Relaxed structures from a DFT study of the step Si2H6(g) → Si2H5* + H* (at the two atoms of one dimer (bare Si and bare C)) on clean Si(001)-2×1

They can include metastable forms, forms that only their symmetry keeps from distorting, and reference structures, such as a clean host or a free molecule. Many lattices were held, and may come from another functional. Learned potentials proposed many of the starting structures, and made any amorphous part.

A slab (1 C, 38 H and 113 Si atoms), relaxed in r2SCAN+rVV10 with the first 64 atoms held:
152
Lattice="15.3748 0 0 0 15.3748 0 0 0 22" pbc="T T F"
H 1.922 0.789 4.75
H 5.766 0.789 4.75
H 9.609 0.789 4.75
H 13.453 0.789 4.75
H 1.922 3.055 4.75
H 5.766 3.055 4.75
H 9.609 3.055 4.75
H 13.453 3.055 4.75
H 1.922 4.633 4.75
H 5.766 4.633 4.75
H 9.609 4.633 4.75
H 13.453 4.633 4.75
H 1.922 6.899 4.75
H 5.766 6.899 4.75
H 9.609 6.899 4.75
H 13.453 6.899 4.75
H 1.922 8.476 4.75
H 5.766 8.476 4.75
H 9.609 8.476 4.75
H 13.453 8.476 4.75
H 1.922 10.742 4.75
H 5.766 10.742 4.75
H 9.609 10.742 4.75
H 13.453 10.742 4.75
H 1.922 12.32 4.75
H 5.766 12.32 4.75
H 9.609 12.32 4.75
H 13.453 12.32 4.75
H 1.922 14.586 4.75
H 5.766 14.586 4.75
H 9.609 14.586 4.75
H 13.453 14.586 4.75
Si 1.922 1.922 5.718
Si 5.766 1.922 5.718
Si 9.609 1.922 5.718
Si 13.453 1.922 5.718
Si 1.922 5.766 5.718
Si 5.766 5.766 5.718
Si 9.609 5.766 5.718
Si 13.453 5.766 5.718
Si 1.922 9.609 5.718
Si 5.766 9.609 5.718
Si 9.609 9.609 5.718
Si 13.453 9.609 5.718
Si 1.922 13.453 5.718
Si 5.766 13.453 5.718
Si 9.609 13.453 5.718
Si 13.453 13.453 5.718
Si 0 1.922 7.077
Si 3.844 1.922 7.077
Si 7.687 1.922 7.077
Si 11.531 1.922 7.077
Si 0 5.766 7.077
Si 3.844 5.766 7.077
Si 7.687 5.766 7.077
Si 11.531 5.766 7.077
Si 0 9.609 7.077
Si 3.844 9.609 7.077
Si 7.687 9.609 7.077
Si 11.531 9.609 7.077
Si 0 13.453 7.077
Si 3.844 13.453 7.077
Si 7.687 13.453 7.077
Si 11.531 13.453 7.077
Si 3.905 0 8.432
Si 7.674 0 8.439
Si 11.587 0 8.436
Si 15.35 0 8.439
Si 3.869 3.845 8.439
Si 7.625 3.845 8.435
Si 11.558 3.841 8.427
Si 15.306 3.851 8.442
Si 3.908 7.688 8.427
Si 7.651 7.687 8.414
Si 11.6 7.688 8.413
Si 15.371 7.688 8.425
Si 3.868 11.528 8.441
Si 7.624 11.53 8.435
Si 11.557 11.533 8.428
Si 15.305 11.524 8.443
Si 9.629 7.688 9.629
Si 1.949 0 9.688
Si 9.638 0 9.706
Si 1.895 3.841 9.685
Si 9.595 3.82 9.671
Si 1.959 7.688 9.686
Si 1.893 11.529 9.689
Si 9.592 11.555 9.673
Si 5.793 0.001 9.892
Si 13.468 0.001 9.9
Si 5.746 3.857 9.909
Si 13.409 3.862 9.911
Si 5.789 7.687 9.888
Si 13.489 7.689 9.86
Si 5.746 11.516 9.911
Si 13.408 11.513 9.913
Si 9.574 5.759 10.929
Si 9.567 9.616 10.933
Si 1.918 1.921 11.014
Si 9.611 1.923 11.026
Si 1.924 5.762 11.003
Si 1.92 9.609 11.013
Si 1.92 13.453 11.011
Si 9.611 13.452 11.027
Si 5.764 1.925 11.303
Si 13.443 1.931 11.307
Si 5.781 5.789 11.321
Si 13.418 5.817 11.311
Si 5.783 9.583 11.325
Si 13.416 9.56 11.314
Si 13.442 13.445 11.307
Si 5.766 13.451 11.301
Si 0.101 2.036 12.548
Si 0.104 5.67 12.513
Si 7.862 5.733 12.52
Si 11.321 6.048 12.491
Si 11.316 9.331 12.489
Si 7.861 9.635 12.532
Si 0.098 9.705 12.53
Si 0.104 13.348 12.543
Si 3.734 13.559 12.546
Si 3.731 1.821 12.55
Si 11.413 1.884 12.562
Si 7.794 2.029 12.552
Si 3.731 5.886 12.557
Si 3.733 9.487 12.559
Si 7.794 13.344 12.552
Si 11.413 13.494 12.563
Si 0.982 0.005 13.281
Si 8.677 -0.001 13.285
Si 2.846 3.855 13.279
Si 10.518 3.962 13.316
Si 0.965 7.686 13.31
Si 10.517 11.417 13.319
Si 2.856 11.523 13.271
C 10.754 7.689 13.38
Si 8.754 7.679 13.549
Si 8.301 3.888 13.949
Si 3.206 0.001 14
Si 10.895 0.002 13.973
Si 0.614 3.865 13.988
Si 3.205 7.686 14.041
Si 0.63 11.523 13.981
Si 8.3 11.488 13.951
H 14.586 7.234 15.003
H 8.502 7.659 15.02
Si 11.34 7.71 15.18
H 13.933 9.547 15.209
Si 13.596 8.165 15.639
H 10.967 6.425 15.831
H 10.654 8.822 15.896
H 13.767 8.07 17.111

A slab (1 C, 38 H and 113 Si atoms), relaxed in rev-vdW-DF2 with the first 64 atoms held:
152
Lattice="15.3748 0 0 0 15.3748 0 0 0 22" pbc="T T F"
H 1.922 0.789 4.75
H 5.766 0.789 4.75
H 9.609 0.789 4.75
H 13.453 0.789 4.75
H 1.922 3.055 4.75
H 5.766 3.055 4.75
H 9.609 3.055 4.75
H 13.453 3.055 4.75
H 1.922 4.633 4.75
H 5.766 4.633 4.75
H 9.609 4.633 4.75
H 13.453 4.633 4.75
H 1.922 6.899 4.75
H 5.766 6.899 4.75
H 9.609 6.899 4.75
H 13.453 6.899 4.75
H 1.922 8.476 4.75
H 5.766 8.476 4.75
H 9.609 8.476 4.75
H 13.453 8.476 4.75
H 1.922 10.742 4.75
H 5.766 10.742 4.75
H 9.609 10.742 4.75
H 13.453 10.742 4.75
H 1.922 12.32 4.75
H 5.766 12.32 4.75
H 9.609 12.32 4.75
H 13.453 12.32 4.75
H 1.922 14.586 4.75
H 5.766 14.586 4.75
H 9.609 14.586 4.75
H 13.453 14.586 4.75
Si 1.922 1.922 5.718
Si 5.766 1.922 5.718
Si 9.609 1.922 5.718
Si 13.453 1.922 5.718
Si 1.922 5.766 5.718
Si 5.766 5.766 5.718
Si 9.609 5.766 5.718
Si 13.453 5.766 5.718
Si 1.922 9.609 5.718
Si 5.766 9.609 5.718
Si 9.609 9.609 5.718
Si 13.453 9.609 5.718
Si 1.922 13.453 5.718
Si 5.766 13.453 5.718
Si 9.609 13.453 5.718
Si 13.453 13.453 5.718
Si 0 1.922 7.077
Si 3.844 1.922 7.077
Si 7.687 1.922 7.077
Si 11.531 1.922 7.077
Si 0 5.766 7.077
Si 3.844 5.766 7.077
Si 7.687 5.766 7.077
Si 11.531 5.766 7.077
Si 0 9.609 7.077
Si 3.844 9.609 7.077
Si 7.687 9.609 7.077
Si 11.531 9.609 7.077
Si 0 13.453 7.077
Si 3.844 13.453 7.077
Si 7.687 13.453 7.077
Si 11.531 13.453 7.077
Si 3.905 0 8.445
Si 11.586 0 8.449
Si 3.87 3.845 8.449
Si 7.625 3.844 8.446
Si 11.56 3.841 8.437
Si 3.908 7.688 8.44
Si 7.65 7.687 8.426
Si 11.599 7.688 8.427
Si 15.37 7.688 8.436
Si 7.624 11.53 8.447
Si 11.558 11.533 8.439
Si 7.675 0 8.451
Si 15.35 0 8.451
Si 15.306 3.85 8.455
Si 3.868 11.528 8.452
Si 15.305 11.524 8.456
Si 1.947 0.001 9.713
Si 9.637 0 9.735
Si 1.898 3.84 9.71
Si 9.597 3.815 9.692
Si 1.957 7.689 9.709
Si 9.628 7.689 9.656
Si 1.896 11.53 9.713
Si 9.595 11.559 9.695
Si 5.794 0.001 9.911
Si 13.468 0.001 9.919
Si 5.745 3.857 9.927
Si 13.407 3.862 9.931
Si 5.79 7.687 9.908
Si 13.489 7.689 9.879
Si 5.745 11.515 9.93
Si 13.407 11.513 9.933
Si 1.925 5.762 11.036
Si 9.571 5.754 10.962
Si 1.92 9.61 11.048
Si 9.564 9.62 10.967
Si 1.92 13.454 11.047
Si 1.916 1.921 11.052
Si 9.608 1.924 11.066
Si 9.608 13.451 11.067
Si 5.762 1.924 11.329
Si 13.441 1.932 11.334
Si 5.781 5.788 11.349
Si 13.418 5.816 11.336
Si 13.417 9.56 11.341
Si 13.442 13.445 11.335
Si 5.765 13.451 11.328
Si 5.783 9.583 11.352
Si 11.325 6.046 12.53
Si 11.321 9.332 12.531
Si 3.735 1.812 12.595
Si 11.416 1.878 12.609
Si 0.093 2.045 12.594
Si 7.785 2.041 12.598
Si 0.1 5.66 12.552
Si 7.859 5.72 12.563
Si 3.734 5.896 12.601
Si 3.737 9.478 12.603
Si 7.858 9.647 12.577
Si 0.095 9.717 12.571
Si 0.099 13.339 12.588
Si 7.786 13.331 12.599
Si 11.417 13.499 12.61
Si 3.739 13.57 12.589
Si 0.983 0.005 13.328
Si 8.671 -0.001 13.327
Si 2.843 3.855 13.324
Si 2.855 11.525 13.314
Si 10.504 3.959 13.367
Si 0.963 7.686 13.354
C 10.757 7.688 13.428
Si 10.503 11.42 13.371
Si 8.749 7.678 13.592
Si 3.225 0.001 14.092
Si 10.907 0.001 14.066
Si 0.594 3.869 14.077
Si 8.267 3.89 14.052
Si 3.221 7.686 14.132
Si 0.613 11.523 14.07
Si 8.267 11.486 14.057
H 14.614 7.242 15.03
H 8.495 7.657 15.076
Si 11.349 7.702 15.234
H 13.946 9.567 15.257
Si 13.615 8.17 15.686
H 10.983 6.399 15.882
H 10.654 8.816 15.962
H 13.807 8.067 17.167

A slab (1 C, 38 H and 113 Si atoms), relaxed in PBEsol with the first 64 atoms held:
152
Lattice="15.3748 0 0 0 15.3748 0 0 0 22" pbc="T T F"
H 1.922 0.789 4.75
H 5.766 0.789 4.75
H 9.609 0.789 4.75
H 13.453 0.789 4.75
H 1.922 3.055 4.75
H 5.766 3.055 4.75
H 9.609 3.055 4.75
H 13.453 3.055 4.75
H 1.922 4.633 4.75
H 5.766 4.633 4.75
H 9.609 4.633 4.75
H 13.453 4.633 4.75
H 1.922 6.899 4.75
H 5.766 6.899 4.75
H 9.609 6.899 4.75
H 13.453 6.899 4.75
H 1.922 8.476 4.75
H 5.766 8.476 4.75
H 9.609 8.476 4.75
H 13.453 8.476 4.75
H 1.922 10.742 4.75
H 5.766 10.742 4.75
H 9.609 10.742 4.75
H 13.453 10.742 4.75
H 1.922 12.32 4.75
H 5.766 12.32 4.75
H 9.609 12.32 4.75
H 13.453 12.32 4.75
H 1.922 14.586 4.75
H 5.766 14.586 4.75
H 9.609 14.586 4.75
H 13.453 14.586 4.75
Si 1.922 1.922 5.718
Si 5.766 1.922 5.718
Si 9.609 1.922 5.718
Si 13.453 1.922 5.718
Si 1.922 5.766 5.718
Si 5.766 5.766 5.718
Si 9.609 5.766 5.718
Si 13.453 5.766 5.718
Si 1.922 9.609 5.718
Si 5.766 9.609 5.718
Si 9.609 9.609 5.718
Si 13.453 9.609 5.718
Si 1.922 13.453 5.718
Si 5.766 13.453 5.718
Si 9.609 13.453 5.718
Si 13.453 13.453 5.718
Si 0 1.922 7.077
Si 3.844 1.922 7.077
Si 7.687 1.922 7.077
Si 11.531 1.922 7.077
Si 0 5.766 7.077
Si 3.844 5.766 7.077
Si 7.687 5.766 7.077
Si 11.531 5.766 7.077
Si 0 9.609 7.077
Si 3.844 9.609 7.077
Si 7.687 9.609 7.077
Si 11.531 9.609 7.077
Si 0 13.453 7.077
Si 3.844 13.453 7.077
Si 7.687 13.453 7.077
Si 11.531 13.453 7.077
Si 3.91 0 8.432
Si 7.673 0.001 8.439
Si 11.588 0 8.437
Si 15.35 0 8.437
Si 3.871 3.847 8.442
Si 7.614 3.846 8.436
Si 11.558 3.841 8.423
Si 15.305 3.85 8.441
Si 0.002 7.688 8.423
Si 3.917 7.688 8.429
Si 7.649 7.688 8.416
Si 11.607 7.688 8.413
Si 3.872 11.527 8.442
Si 7.613 11.529 8.436
Si 11.557 11.533 8.424
Si 15.305 11.524 8.442
Si 9.633 7.69 9.629
Si 1.95 0.002 9.686
Si 9.636 0.001 9.71
Si 1.896 3.845 9.69
Si 9.591 3.814 9.663
Si 1.964 7.689 9.688
Si 1.897 11.53 9.689
Si 9.589 11.561 9.665
Si 5.796 0.002 9.893
Si 13.471 0.001 9.896
Si 5.741 3.866 9.921
Si 13.407 3.857 9.903
Si 5.793 7.687 9.897
Si 13.496 7.688 9.854
Si 5.741 11.508 9.922
Si 13.407 11.518 9.904
Si 9.568 5.754 10.924
Si 9.564 9.624 10.93
Si 1.918 1.921 11.017
Si 9.605 1.925 11.031
Si 1.929 5.766 11.013
Si 1.926 9.612 11.015
Si 1.92 13.456 11.012
Si 9.605 13.452 11.03
Si 5.762 1.926 11.3
Si 13.443 1.93 11.297
Si 5.783 5.799 11.342
Si 13.424 5.809 11.291
Si 5.784 9.574 11.342
Si 13.422 9.567 11.294
Si 13.443 13.446 11.298
Si 5.764 13.451 11.298
Si 3.732 1.808 12.549
Si 0.095 2.049 12.543
Si 0.097 5.646 12.498
Si 7.876 5.727 12.538
Si 11.336 6.046 12.462
Si 11.334 9.333 12.466
Si 7.874 9.642 12.549
Si 0.097 9.724 12.505
Si 0.099 13.33 12.538
Si 3.734 13.576 12.544
Si 11.416 1.872 12.553
Si 7.788 2.052 12.553
Si 3.725 5.915 12.579
Si 3.725 9.461 12.576
Si 7.788 13.321 12.552
Si 11.415 13.504 12.553
Si 0.993 0.003 13.231
Si 8.684 -0.001 13.222
Si 2.829 3.859 13.227
Si 2.836 11.522 13.217
Si 10.499 3.961 13.263
Si 0.899 7.684 13.334
Si 10.495 11.417 13.265
C 10.798 7.689 13.352
Si 8.81 7.681 13.552
Si 3.201 0.002 14.023
Si 10.886 0.001 13.978
Si 0.612 3.863 14.002
Si 8.299 3.888 13.99
Si 0.624 11.517 13.994
Si 8.295 11.488 13.994
Si 3.168 7.69 14.101
H 14.822 7.402 14.818
H 8.598 7.664 15.047
Si 11.474 7.696 15.116
H 14.027 9.683 15.117
Si 13.736 8.261 15.506
H 11.198 6.376 15.779
H 10.812 8.791 15.91
H 13.971 8.109 16.982
